Relaxed point defects in NaSr3SbO6 (R-3c)

Each is one defect in a periodic cell, named by the atoms that it adds and removes. Nearby atoms may have rearranged, and its site needn't be the most stable one. Unless it was free, the lattice is the bulk crystal's, which may come from another functional.

One interstitial O atom (Na2O13Sb2Sr6), relaxed in r2SCAN with the lattice free:
23
Lattice="4.9637 2.8845 3.8361 -5.0542 2.8542 3.9718 -0.0713 -5.6633 3.849" pbc="T T T"
Na -0.178 0.066 2.934
Sb -0.113 -5.604 3.906
O 1.567 -0.185 4.631
O -1.095 -1.227 4.668
O -0.663 1.585 4.735
Sr 1.689 2.551 4.703
Sr 1.432 -2.779 4.789
Sr -3.299 0.148 4.853
O -0.848 -4.169 5.001
O 4.2 1.45 5.03
O -3.394 2.909 5.066
Sb -0.064 0.033 5.834
O 1.928 4.105 6.444
O 3.238 -2.915 6.558
O -4.366 -1.415 6.622
O 0.481 4.207 6.617
Sr 3.144 -0.057 6.791
Sr -1.64 2.793 6.848
Sr -1.761 -2.533 6.866
O 0.577 -1.509 6.941
O -1.718 0.225 7.016
O 0.957 1.271 7.014
Na -0.077 0.03 8.745
